Relaxed point defects in Ca2AuSi3 (P6/mmm)

Each is one defect in a periodic cell, named by the atoms that it adds and removes. Nearby atoms may have rearranged, and its site needn't be the most stable one. Unless it was free, the lattice is the bulk crystal's, which may come from another functional.

One Ca vacancy (Au8Ca15Si24), relaxed in r2SCAN:
47
Lattice="-8.2152 0 -4.3601 4.1076 7.1145 -4.3601 8.2152 -14.2291 0" pbc="T T T"
Ca -2.072 3.589 -8.718
Au -4.118 2.379 -6.551
Au -0.002 4.756 -6.551
Si 4.107 -9.431 -6.531
Si 2.1 -8.277 -6.534
Si 6.114 -8.272 -6.531
Si 2.104 -5.961 -6.53
Si 6.118 -5.957 -6.534
Au 0.01 -4.751 -6.539
Si 4.11 -4.802 -6.53
Au 4.11 -2.384 -6.539
Si 0.001 -2.332 -6.548
Si -2.017 -1.162 -6.55
Si 2.019 -1.167 -6.548
Si -2.019 1.169 -6.546
Si 2.015 1.165 -6.55
Si -0.003 2.333 -6.546
Ca 2.051 -10.695 -4.355
Ca 0.008 -7.116 -4.357
Ca 8.237 -7.124 -4.355
Ca 2.054 -3.557 -4.36
Ca 6.159 -3.565 -4.357
Ca -2.051 -3.549 -4.363
Ca -4.129 0.009 -4.365
Ca 0 0 -4.372
Ca 4.1 0.002 -4.363
Ca -2.054 3.557 -4.36
Ca 2.057 3.581 -4.365
Ca 4.107 -7.114 -4.348
Au 4.109 -11.87 -2.169
Au 8.225 -9.494 -2.169
Si 4.111 -9.448 -2.174
Si 2.093 -8.28 -2.171
Si 6.127 -8.284 -2.174
Si 6.124 -5.953 -2.171
Si 2.089 -5.948 -2.172
Si 4.106 -4.783 -2.172
Au -0.002 -4.73 -2.181
Au 4.098 -2.364 -2.181
Si -0.003 -2.312 -2.19
Si -2.01 -1.158 -2.186
Si 2.004 -1.154 -2.19
Si -2.006 1.157 -2.189
Si 2.008 1.162 -2.186
Si 0.001 2.316 -2.189
Ca 6.18 -10.703 -0.002
Ca 4.108 -7.115 0
